Relaxed surfaces of CsKMoHfN4 (P213)

Miller indices refer to the conventional cell with roughly a = 8.6 Å. A slab's termination, or an adsorbate's site, needn't be the most stable one. Unless it was free, the lattice is the bulk crystal's, which may come from another functional.

A (111) slab (12 Cs, 12 Hf, 12 K, 12 Mo and 48 N atoms), relaxed in r2SCAN with the first 36 atoms held:
96
Lattice="12.2167 0 0 6.1083 10.58 0 0 0 30.6014" pbc="T T F"
Hf 6.108 3.527 12.437
K 14.744 4.986 13.177
K 9.163 5.899 13.177
K 12.744 10.276 13.177
K 0 0 14.038
N 12.35 2.835 13.969
N 8.497 9.047 13.969
N 15.803 9.278 13.969
Cs 3.349 1.593 14.519
Cs 9.163 2.104 14.519
N 6.108 3.527 14.457
Cs 5.813 6.883 14.519
Cs 12.217 7.053 15.001
Mo 12.564 3.326 15.745
Mo 8.815 8.616 15.745
Mo 15.271 9.218 15.745
N 14.048 4.43 15.874
N 9.029 6.779 15.874
N 13.573 9.951 15.874
Mo 6.108 3.527 16.312
N 11.05 4.2 16.363
N 15.271 7.469 16.363
N 10.329 9.49 16.363
N 12.882 1.796 16.742
N 7.331 9.106 16.742
N 16.437 10.258 16.742
N 5.576 1.873 16.96
N 7.807 3.893 16.96
N 4.942 4.814 16.96
Hf 9.4 5.153 17.036
Hf 15.271 5.564 17.036
Hf 11.979 10.443 17.036
Hf 0 0 17.424
K 8.635 1.459 18.165
K 3.054 2.372 18.165
K 6.635 6.749 18.165
K 13.214 3.586 8.44
K 8.715 7.924 8.44
K 14.721 9.651 8.44
N 8.399 1.789 9.033
N 3.458 2.411 9.033
N 6.467 6.379 9.033
K 6.108 3.527 9.123
N 12.217 7.053 9.409
Cs 9.525 4.812 9.546
Cs 15.503 5.842 9.546
Cs 11.622 10.505 9.546
Cs 0 0 10.169
Mo 8.75 1.499 10.748
Mo 3.031 2.253 10.748
Mo 6.544 6.829 10.748
N 13.501 2.938 10.893
N 8.01 7.999 10.893
N 15.139 10.224 10.893
Mo 12.217 7.053 11.19
N 3.068 0.428 11.299
N 10.312 2.443 11.299
N 4.945 7.709 11.299
N 7.239 1.993 11.764
N 4.215 3.314 11.764
N 6.871 5.273 11.764
N 11.568 5.399 11.861
N 13.974 7.319 11.861
N 11.108 8.443 11.861
Hf 11.914 3.419 12.023
Hf 15.515 8.608 12.023
Hf 9.221 9.133 12.023
N 14.627 5.527 19.006
N 9.689 5.729 19.006
K 12.217 7.053 19.013
N 12.334 9.904 19.006
N 0 0 19.471
Cs 12.039 3.355 19.7
Cs 15.508 8.749 19.7
Cs 9.102 9.056 19.7
Cs 6.108 3.527 19.944
Mo 15.026 5.213 20.737
Mo 9.218 5.54 20.737
Mo 12.406 10.406 20.737
N 7.81 0.893 20.958
N 2.977 3.369 20.958
N 7.538 6.317 20.958
N 4.764 0.805 21.177
N 9.138 3.724 21.177
N 4.423 6.052 21.177
Mo 0 0 21.265
N 13.603 5.883 21.727
N 10.51 6.438 21.727
N 12.537 8.839 21.727
N 1.685 0.567 21.822
N 10.883 1.176 21.822
N 5.757 8.837 21.822
Hf 3.236 1.716 21.987
Hf 9.112 1.945 21.987
Hf 5.976 6.919 21.987
Hf 12.217 7.053 22.44

A (110) slab (8 Cs, 8 Hf, 8 K, 8 Mo and 32 N atoms), relaxed in r2SCAN with the first 28 atoms held:
64
Lattice="8.6385 0 0 0 12.2167 0 0 0 27.876" pbc="T T F"
N 7.398 4.752 11.745
K 2.532 9.163 11.884
Mo 6.725 3.054 12.063
N 8.15 1.888 12.277
Cs 4.111 0.295 12.411
K 1.787 3.581 12.411
Hf 8.471 6.346 12.411
N 7.304 7.996 12.411
Mo 6.233 9.51 12.411
Hf 0.168 0 12.648
Cs 4.528 6.108 12.706
N 7.209 10.994 12.943
N 5.654 3.054 13.578
N 4.808 9.296 13.577
N 1.335 0 14.298
N 0.488 5.975 14.299
N 2.89 4.277 14.933
Hf 4.487 3.054 15.228
Cs 0.209 9.163 15.17
Cs 8.43 2.759 15.465
Mo 1.914 5.761 15.465
N 2.985 7.275 15.465
Hf 4.151 8.925 15.465
K 6.106 11.69 15.465
N 3.831 1.166 15.598
Mo 2.405 0 15.813
K 6.852 6.108 15.992
N 3.079 10.518 16.13
Cs 0.825 9.227 7.847
N 0.588 0.239 8.439
N 1.012 6.237 8.542
Cs 0.165 3.313 8.809
N 3.217 11.063 8.826
Hf 4.419 9.567 9.065
N 3.343 7.962 9.293
Hf 4.087 2.969 9.469
Mo 1.908 0.067 9.553
N 3.522 4.829 9.649
K 6.132 6.258 9.714
Mo 2.314 6.362 9.684
N 2.602 1.824 9.949
K 6.986 0.01 9.964
N 5.717 2.534 10.553
N 5.556 9.822 10.678
N 1.228 11.518 11.107
N 1.585 6.526 11.39
N 5.904 8.745 16.486
N 5.547 3.753 16.769
N 1.237 5.449 17.198
N 1.397 0.52 17.323
N 6.921 1.23 17.927
K 2.666 3.044 17.912
Mo 6.634 8.909 18.192
K 1.813 9.013 18.162
N 7.842 10.442 18.227
Mo 6.227 2.987 18.323
Hf 8.406 0.086 18.407
N 7.663 7.308 18.583
Hf 0.099 5.703 18.811
N 7.537 4.208 19.05
Cs 4.485 11.958 19.067
N 5.331 9.034 19.334
N 4.907 2.816 19.437
Cs 5.144 6.044 20.029

A (111) slab (12 Cs, 12 Hf, 12 K, 12 Mo and 48 N atoms), relaxed in r2SCAN with the first 32 atoms held:
96
Lattice="12.2167 0 0 6.1083 10.58 0 0 0 30.5505" pbc="T T F"
K 0 0 13.246
N 12.35 2.835 13.177
N 8.497 9.047 13.177
N 15.803 9.278 13.177
Cs 3.349 1.593 13.727
Cs 9.163 2.104 13.727
N 6.108 3.527 13.666
Cs 5.813 6.883 13.727
Cs 12.217 7.053 14.209
Mo 12.564 3.326 14.953
Mo 8.815 8.616 14.953
Mo 15.271 9.218 14.953
N 14.048 4.43 15.082
N 9.029 6.779 15.082
N 13.573 9.951 15.082
Mo 6.108 3.527 15.52
N 11.05 4.2 15.571
N 15.271 7.469 15.571
N 10.329 9.49 15.571
N 12.882 1.796 15.951
N 7.331 9.106 15.951
N 16.437 10.258 15.951
N 5.576 1.873 16.168
N 7.807 3.893 16.168
N 4.942 4.814 16.168
Hf 9.4 5.153 16.245
Hf 15.271 5.564 16.245
Hf 11.979 10.443 16.245
Hf 0 0 16.632
K 8.635 1.459 17.373
K 3.054 2.372 17.373
K 6.635 6.749 17.373
K 6.108 3.527 8.1
N 8.403 2.105 8.321
N 3.73 2.25 8.321
N 6.192 6.225 8.321
Cs 9.694 5.15 8.409
Cs 15.126 5.82 8.409
Cs 11.83 10.189 8.409
Cs 0 0 8.83
N 12.217 7.053 8.788
Mo 8.774 1.579 9.962
Mo 3.089 2.191 9.962
N 13.576 2.922 10.03
Mo 6.462 6.809 9.962
N 7.96 7.942 10.03
N 15.115 10.296 10.03
N 3.064 0.387 10.548
N 10.349 2.46 10.548
Mo 12.217 7.053 10.538
N 4.912 7.733 10.548
N 7.319 2.023 11.073
N 4.201 3.23 11.073
N 6.805 5.327 11.073
Hf 11.989 3.386 11.193
N 11.657 5.364 11.188
N 13.959 7.414 11.188
N 11.034 8.382 11.188
Hf 15.507 8.69 11.193
Hf 9.155 9.084 11.193
Hf 6.108 3.527 11.625
K 14.759 5.023 12.267
K 9.187 5.867 12.267
K 12.704 10.27 12.267
K 12.217 7.053 18.09
N 14.574 5.485 18.208
N 9.68 5.796 18.208
N 12.397 9.879 18.208
Cs 11.948 3.352 18.617
Cs 15.556 8.671 18.617
Cs 9.146 9.136 18.617
N 0 0 18.741
Cs 6.108 3.527 19.141
Mo 14.92 5.152 19.95
Mo 9.218 5.663 19.95
Mo 12.512 10.345 19.95
N 7.822 0.967 20.136
N 3.035 3.323 20.136
N 7.468 6.29 20.136
N 4.771 0.544 20.43
N 9.36 3.859 20.43
N 4.194 6.176 20.43
Mo 0 0 20.551
N 13.366 5.579 20.902
N 10.365 6.796 20.902
N 12.919 8.786 20.902
N 1.654 0.616 21.196
N 10.856 1.124 21.196
Hf 3.343 1.666 21.176
Hf 9.103 2.062 21.176
Hf 5.879 6.852 21.176
N 5.815 8.839 21.196
Hf 12.217 7.053 21.555
K 12.502 3.25 22.207
K 8.78 8.707 22.207
K 15.367 9.202 22.207

A (221) slab (16 Cs, 16 Hf, 16 K, 16 Mo and 64 N atoms), relaxed in r2SCAN with the first 51 atoms held:
128
Lattice="12.2167 0 0 6.1083 18.325 0 0 0 29.4304" pbc="T T F"
K 9.163 16.816 12.353
N 14.048 7.992 12.468
Mo 12.564 6.895 12.644
K 14.744 15.937 12.602
N 11.05 7.904 13.001
Mo 6.108 7.242 13.136
Hf 15.271 9.4 13.278
N 4.942 8.658 13.409
Hf 9.4 9.004 13.39
Cs 18.03 18.128 13.376
N 7.807 7.771 13.66
Cs 6.108 0.098 13.794
N 7.464 3.124 13.845
Mo 9.163 2.384 13.92
N 12.35 14.084 13.949
N 12.882 5.694 14.021
K 6.635 10.847 14.042
Mo 2.707 1.804 14.084
N 5.576 5.827 14.21
N 6.108 14.882 14.231
N 4.221 2.814 14.441
N 10.329 3.656 14.597
N 2.921 0.072 14.708
Cs 9.163 13.53 14.677
Hf 5.871 3.914 14.83
K 12.217 11.374 14.787
Cs 15.566 13.038 14.816
N 1.223 2.547 14.911
N 9.163 0.869 14.991
N 14.605 9.88 15.138
N 9.694 10.103 15.075
Hf 12.217 4.151 15.166
K 3.054 6.635 15.233
N 14.048 16.137 15.347
K 8.635 5.757 15.481
Mo 12.564 15.039 15.524
N 11.05 16.049 15.881
Mo 6.108 15.387 16.015
Hf 15.271 17.544 16.158
Cs 11.922 7.948 16.256
N 17.159 16.802 16.289
Hf 9.4 17.149 16.27
N 7.807 15.915 16.539
Cs 6.108 8.243 16.673
N 7.464 11.269 16.724
N 6.242 3.903 16.828
Mo 9.163 10.528 16.8
K 0.527 0.667 16.921
N 12.882 13.838 16.9
Mo 14.923 9.949 16.963
N 5.576 13.972 17.089
N 5.775 16.149 8.491
Cs 14.857 15.385 8.585
N 12.149 16.782 8.698
K 6.018 13.451 8.938
Cs 9.432 15.11 8.868
N 15.895 12.182 9.493
N 8.312 12.055 9.554
N 1.107 0.121 9.876
Mo 6.02 16.934 10.01
N 4.299 0.284 10.333
Hf 2.611 1.227 10.347
Cs 5.731 9.822 10.335
Mo 11.993 17.498 10.251
Hf 9.321 0.717 10.63
Cs 12.231 10.245 10.623
N 7.441 0.255 10.715
N 16.497 17.438 10.723
N 13.542 13.358 10.931
Cs 9.156 6.31 10.967
Mo 15.258 12.589 11.084
N 6.876 15.718 11.132
N 12.306 5.953 11.167
Mo 8.766 12.02 11.252
K 6.193 2.625 11.42
Cs 3.379 5.519 11.421
N 6.12 6.753 11.428
N 10.283 13.144 11.51
N 11.77 16.137 11.518
N 9.105 10.254 11.85
N 16.409 13.846 11.866
Hf 11.965 14.153 11.907
K 12.133 3.396 11.976
N 9.719 1.926 12.202
N 15.206 11.039 12.175
N 7.294 12.652 12.241
N 2.367 1.817 12.261
Hf 6.109 14.27 12.291
N 12.254 4.736 17.197
N 4.256 10.985 17.224
Cs 3.03 3.219 17.366
N 10.394 11.801 17.443
K 6.12 1.017 17.573
Cs 9.45 2.806 17.562
N 2.936 8.226 17.65
Hf 5.859 12.079 17.583
N 3.497 0.134 17.821
N 9.195 8.927 17.804
N 13.399 10.698 17.752
Hf 12.244 12.295 17.967
N 14.582 18.056 17.984
K 15.212 14.924 18.114
N 7.79 5.994 18.345
K 9.499 14.575 18.335
Mo 6.347 4.79 18.403
N 4.705 5.649 18.693
Mo 12.207 5.198 18.94
Hf 9.067 7.363 18.984
Hf 3.299 6.947 19.109
N 10.835 6.475 19.224
N 11 0.606 19.499
N 13.864 5.942 19.47
K 12.49 8.78 19.583
Mo 3.345 0.112 19.66
Mo 15.34 18.177 19.671
N 6.68 3.569 19.762
Cs 6.313 16.202 19.765
N 11.87 3.68 19.968
N 1.789 1.196 20.147
N 9.357 16.779 20.191
N 15.49 16.565 20.294
N 4.931 0.941 20.393
Hf 12.179 1.756 20.489
K 3.119 3.665 20.676
K 9.23 4.322 20.673
N 8.074 0.906 20.821
Hf 6.475 1.976 20.956
Cs 12.368 16.468 21.075

A (301) slab (16 Cs, 16 Hf, 16 K, 16 Mo and 64 N atoms), relaxed in r2SCAN with the first 50 atoms held:
128
Lattice="8.6385 0 0 0 27.3173 0 0 0 26.9846" pbc="T T F"
N 5.749 15.095 11.409
N 7.398 17.612 11.455
Mo 1.914 11.982 11.599
Hf 0.168 5.57 11.656
Cs 4.528 19.254 11.707
K 6.106 25.48 11.679
N 2.89 10.417 11.787
Mo 2.405 26.107 11.754
K 6.852 12.529 11.915
K 2.532 2.496 12.338
N 7.209 4.608 12.466
Mo 6.725 16.235 12.499
Cs 0.209 23.088 12.545
Hf 4.487 9.455 12.597
K 1.787 16.862 12.574
Mo 6.233 3.043 12.654
N 3.079 24.73 12.798
N 1.429 27.246 12.844
Cs 8.43 9.297 12.941
Hf 4.151 23.007 12.916
N 1.335 6.308 13.132
N 8.15 15.288 13.212
N 0.488 19.847 13.192
N 7.304 1.688 13.331
N 1.241 12.457 13.26
N 5.56 10.763 13.725
N 2.985 21.532 13.653
N 4.808 3.373 13.793
N 3.831 7.932 13.773
N 5.654 16.912 13.853
Cs 4.111 13.923 14.043
Hf 8.471 0.212 14.069
N 5.749 23.291 14.141
N 7.398 25.807 14.186
Mo 1.914 20.177 14.331
Cs 4.528 0.132 14.439
K 6.106 6.358 14.411
Hf 0.168 13.765 14.388
Mo 2.405 6.985 14.486
N 2.89 18.612 14.519
K 6.852 20.724 14.647
K 2.532 10.691 15.07
N 7.209 12.803 15.198
Mo 6.725 24.43 15.23
Cs 0.209 3.966 15.277
Hf 4.487 17.65 15.329
K 1.787 25.057 15.305
Mo 6.233 11.238 15.386
N 3.079 5.608 15.53
N 1.429 8.124 15.576
N 2.95 4.976 8.071
K 6.488 19.206 8.273
K 5.599 4.516 8.412
N 5.582 21.736 8.441
N 3.914 18.661 8.463
Cs 4.228 24.725 8.614
N 5.757 7.112 8.799
K 1.65 7.264 8.815
Cs 4.052 10.424 8.833
Mo 2.245 3.664 8.909
N 7.155 9.766 8.869
Mo 2.693 17.555 8.929
Hf 7.63 11.639 8.966
N 3.475 2.288 9.064
Hf 8.058 25.58 9.231
N 6.03 12.849 9.257
N 3.419 15.922 9.309
K 3.039 21.131 9.257
N 6.573 26.977 9.35
N 7.226 23.892 9.627
Mo 6.742 8.117 9.812
Hf 4.933 0.968 9.913
Cs 0.272 14.998 9.931
Mo 6.36 22.172 9.925
Hf 4.611 14.248 10.027
N 1.579 18.404 10.193
N 0.453 11.898 10.348
Cs 0.032 1.503 10.436
N 7.513 20.721 10.433
N 1.135 25.678 10.367
N 1.413 4.308 10.455
N 8.222 7.078 10.474
N 5.682 2.448 10.985
N 3.122 13.248 10.981
N 4.923 22.454 11.133
N 3.842 27.039 11.069
Cs 4.205 5.872 11.321
N 5.659 8.608 11.252
Hf 8.591 19.234 11.284
Hf 4.272 3.986 15.701
N 1.339 14.611 15.733
Cs 8.525 17.348 15.663
N 0.604 0.765 15.852
N 8.161 23.498 15.916
N 7.441 9.972 16.003
N 1.363 20.771 16
N 3.903 16.142 16.511
N 5.732 18.911 16.529
Cs 4.351 21.717 16.549
N 3.194 2.498 16.552
N 4.773 11.322 16.636
N 5.455 24.859 16.617
N 5.898 4.816 16.792
Hf 0.292 8.972 16.958
Mo 2.04 1.048 17.059
Cs 4.591 8.221 17.054
Hf 0.613 22.252 17.071
Mo 2.423 15.103 17.173
N 2.907 26.645 17.358
N 2.254 23.56 17.635
K 7.358 2.089 17.727
N 7.738 7.298 17.676
N 1.711 10.371 17.727
Hf 3.739 24.957 17.753
N 7.795 20.931 17.921
Hf 3.31 11.581 18.018
Mo 7.012 5.665 18.055
N 2.836 13.454 18.115
Mo 6.564 19.556 18.076
Cs 8.371 12.795 18.152
K 5.97 15.955 18.169
N 1.438 16.108 18.185
Cs 8.547 25.812 18.37
N 1.263 1.484 18.544
N 8.233 4.559 18.522
K 1.28 18.704 18.573
K 2.169 4.013 18.712
N 7.269 18.244 18.914
